Relaxed structures from a DFT study of atomic C adsorbed on Al-terminated γ-TiAl(110)

They can include metastable forms and reference structures, such as a clean host or a free molecule. Learned potentials proposed many of the starting structures, and made any amorphous part.

A slab (Al48CTi36), relaxed in rev-vdW-DF2 with the first 48 atoms held:
85
Lattice="12.1905 0 0 -4.0635 11.2331 0 0 0 22.5" pbc="T T F"
Al 0 1.404 6
Al 4.064 1.404 6
Al 8.127 1.404 6
Al 0 4.212 6
Al 4.064 4.212 6
Al 8.127 4.212 6
Al 0 7.021 6
Al 4.064 7.021 6
Al 8.127 7.021 6
Al 0 9.829 6
Al 4.064 9.829 6
Al 8.127 9.829 6
Ti 2.032 0 7.404
Ti 6.095 0 7.404
Ti 10.159 0 7.404
Ti 2.032 2.808 7.404
Ti 6.095 2.808 7.404
Ti 10.159 2.808 7.404
Ti -2.032 5.617 7.404
Ti 2.032 5.617 7.404
Ti 6.095 5.617 7.404
Ti -2.032 8.425 7.404
Ti 2.032 8.425 7.404
Ti 6.095 8.425 7.404
Al 0 1.404 8.808
Al 4.064 1.404 8.808
Al 8.127 1.404 8.808
Al 0 4.212 8.808
Al 4.064 4.212 8.808
Al 8.127 4.212 8.808
Al 0 7.021 8.808
Al 4.064 7.021 8.808
Al 8.127 7.021 8.808
Al 0 9.829 8.808
Al 4.064 9.829 8.808
Al 8.127 9.829 8.808
Ti 2.032 0 10.212
Ti 6.095 0 10.212
Ti 10.159 0 10.212
Ti 2.032 2.808 10.212
Ti 6.095 2.808 10.212
Ti 10.159 2.808 10.212
Ti -2.032 5.617 10.212
Ti 2.032 5.617 10.212
Ti 6.095 5.617 10.212
Ti -2.032 8.425 10.212
Ti 2.032 8.425 10.212
Ti 6.095 8.425 10.212
Al 0.008 1.388 11.633
Al 4.067 1.425 11.639
Al 8.117 1.399 11.628
Al -0.007 4.208 11.635
Al 8.134 4.217 11.636
Al 0.01 7.027 11.628
Al 4.06 7.001 11.639
Al 8.12 7.037 11.633
Al 0.007 9.829 11.625
Al 4.056 9.829 11.625
Al 8.127 9.829 11.64
Al 4.063 4.213 11.654
Ti 2.079 0.008 13.047
Ti 6.074 0.015 13.029
Ti 2.053 8.411 13.029
Ti 6.048 8.418 13.046
Ti 10.157 2.72 13.104
Ti 1.996 2.811 13.082
Ti 6.133 2.829 13.078
Ti 1.993 5.597 13.078
Ti 6.131 5.614 13.082
Ti -2.029 5.706 13.103
Ti -2.007 8.443 13.059
Ti 6.071 11.217 13.059
Al 0.04 1.338 14.356
Al 4.076 1.431 14.36
Al 8.075 1.357 14.361
Al 4.063 4.213 14.364
C 10.159 4.213 14.39
Al 4.051 6.995 14.36
Al 0.052 7.07 14.361
Al 8.088 7.088 14.355
Al 0.026 9.84 14.367
Al 4.037 9.819 14.367
Al 8.127 9.829 14.359
Al -0.019 4.207 14.463
Al 8.147 4.22 14.463

A slab (Al48CTi36), relaxed in rev-vdW-DF2 with the first 48 atoms held:
85
Lattice="12.1905 0 0 -4.0635 11.2331 0 0 0 22.5" pbc="T T F"
Al 0 1.404 6
Al 4.064 1.404 6
Al 8.127 1.404 6
Al 0 4.212 6
Al 4.064 4.212 6
Al 8.127 4.212 6
Al 0 7.021 6
Al 4.064 7.021 6
Al 8.127 7.021 6
Al 0 9.829 6
Al 4.064 9.829 6
Al 8.127 9.829 6
Ti 2.032 0 7.404
Ti 6.095 0 7.404
Ti 10.159 0 7.404
Ti 2.032 2.808 7.404
Ti 6.095 2.808 7.404
Ti 10.159 2.808 7.404
Ti -2.032 5.617 7.404
Ti 2.032 5.617 7.404
Ti 6.095 5.617 7.404
Ti -2.032 8.425 7.404
Ti 2.032 8.425 7.404
Ti 6.095 8.425 7.404
Al 0 1.404 8.808
Al 4.064 1.404 8.808
Al 8.127 1.404 8.808
Al 0 4.212 8.808
Al 4.064 4.212 8.808
Al 8.127 4.212 8.808
Al 0 7.021 8.808
Al 4.064 7.021 8.808
Al 8.127 7.021 8.808
Al 0 9.829 8.808
Al 4.064 9.829 8.808
Al 8.127 9.829 8.808
Ti 2.032 0 10.212
Ti 6.095 0 10.212
Ti 10.159 0 10.212
Ti 2.032 2.808 10.212
Ti 6.095 2.808 10.212
Ti 10.159 2.808 10.212
Ti -2.032 5.617 10.212
Ti 2.032 5.617 10.212
Ti 6.095 5.617 10.212
Ti -2.032 8.425 10.212
Ti 2.032 8.425 10.212
Ti 6.095 8.425 10.212
Al 4.077 1.385 11.631
Al 8.113 1.403 11.618
Al 4.068 4.212 11.631
Al 8.121 4.218 11.63
Al 4.07 7.015 11.63
Al 8.123 7.021 11.631
Al 4.078 9.83 11.618
Al 8.114 9.848 11.631
Al -0.001 1.421 11.651
Al 0 4.221 11.661
Al 0 7.012 11.661
Al 0.001 9.812 11.651
Ti 10.126 0.024 13.037
Ti 6.097 2.807 13.029
Ti 6.094 8.427 13.03
Ti 2.064 11.209 13.036
Ti 2.032 0 13.056
Ti 2.124 2.768 13.053
Ti 10.062 2.781 13.052
Ti 2.051 5.613 13.103
Ti 6.096 5.617 13.057
Ti 10.14 5.62 13.103
Ti -2.124 8.466 13.053
Ti 2.128 8.452 13.052
C 0 5.616 13.305
Al -0.014 1.345 14.338
Al 0.014 9.888 14.338
Al 4.104 1.391 14.372
Al 8.095 1.396 14.372
Al -0.003 3.98 14.441
Al 4.105 4.2 14.383
Al 8.086 4.207 14.383
Al 4.105 7.026 14.383
Al 8.086 7.034 14.383
Al 0.002 7.253 14.44
Al 4.095 9.837 14.372
Al 8.086 9.843 14.372
